Mg2LaAgF8 (I4/mmm)

This crystal was built from Ca2LaAgF8 (I4/mmm; itself a constructed crystal) by replacing Ca by Mg.

Our DFT code relaxed the cell in r2SCAN, with our DFT code's soft PAW datasets, plane waves to 500 eV, Gaussian smearing of 0.02 eV. That geometry also served for the hybrid HSE06 (VASP). A copy was also relaxed with PBEsol (our DFT code).

Computing times, on virtual CPUs of a shared AMD EPYC server
Method | k-points | One run
r2SCAN (our DFT code) | 6×6×6 | 28 s on 1 CPU
PBEsol (our DFT code) | 6×6×6 | 25 s on 1 CPU
TASK (VASP) | 6×6×6 | not given
HSE06 (VASP) | 3×3×3 | not given
RS-DDH (our DFT code) | 3×3×3 | 43 s on 1 CPU
HSE06+BSE (VASP) | 5×5×5 | not given
One run is the wall time to compute the 12-atom cell from scratch, at fixed geometry with those k-points, plus any analysis of its bands, orbitals and charges, which differs between methods. One run of RS-DDH (our DFT code) leaves out the run for its permittivity. The time of a method with +BSE in its name includes its semilocal bands and screening, but not the run whose gap it borrows.

A machine-learned potential finds that this structure, once disturbed, distorts and gains at least 109 meV per atom.

Property | Method and value
Band gap (eV) | r2SCAN gives 3.48, HSE06 gives 4.92, PBEsol gives 2.86
Formation energy (eV/atom) | r2SCAN gives −3.422, PBEsol gives −3.135
Volume per atom (Å³) | r2SCAN gives 12.67, PBEsol gives 12.61
Mean static permittivity | r2SCAN gives 14.0, PBEsol gives 14.4
Harmonic-mean electron mass (m_e) | r2SCAN gives 0.602, PBEsol gives 0.564
Harmonic-mean hole mass (m_e) | PBEsol gives 6.17

In r2SCAN the gap is indirect; the valence edge is mainly Ag d and F p. The hybrid RS-DDH in our DFT code disagrees on the band gap, giving 7.19 eV. TASK in the program VASP disagrees on the harmonic-mean hole mass, giving 8.36 m_e.

At 0 K, r2SCAN finds it unstable, with imaginary vibration at the zone centre (down to 189i cm⁻¹).

data_Mg2LaAgF8
_symmetry_space_group_name_H-M 'I4/mmm'
_symmetry_Int_Tables_number 139
_cell_length_a 5.208
_cell_length_b 5.208
_cell_length_c 11.215
_cell_angle_alpha 90
_cell_angle_beta 90
_cell_angle_gamma 90
loop_
_atom_site_label
_atom_site_fract_x
_atom_site_fract_y
_atom_site_fract_z
F1 0.2539 0.2539 0.1417
Mg1 0 0.5 0.25
Ag1 0 0 0
La1 0 0 0.5